Relaxed crystal structures

BaNi3O4 (C2/c), relaxed in r2SCAN+U:
{"group": "C2/c", "cell": {"a": 8.522, "b": 9.548, "c": 5.408, "beta": 112.96}, "sites": [["Ba", "4c", 0.25, 0.25, 0], ["Ni", "4e", 0, 0.0623, 0.25], ["Ni", "8f", 0.1427, 0.4291, 0.492], ["O", "4e", 0, 0.2737, 0.25], ["O", "4e", 0, 0.5759, 0.25], ["O", "8f", 0.1811, 0.0271, 0.6586]]}

CaNi3O4 (Pm-3n), relaxed in r2SCAN+U:
{"group": "Pm-3n", "cell": {"a": 5.404}, "sites": [["Ca", "2a", 0, 0, 0], ["Ni", "6c", 0.25, 0, 0.5], ["O", "8e", 0.25, 0.25, 0.25]]}
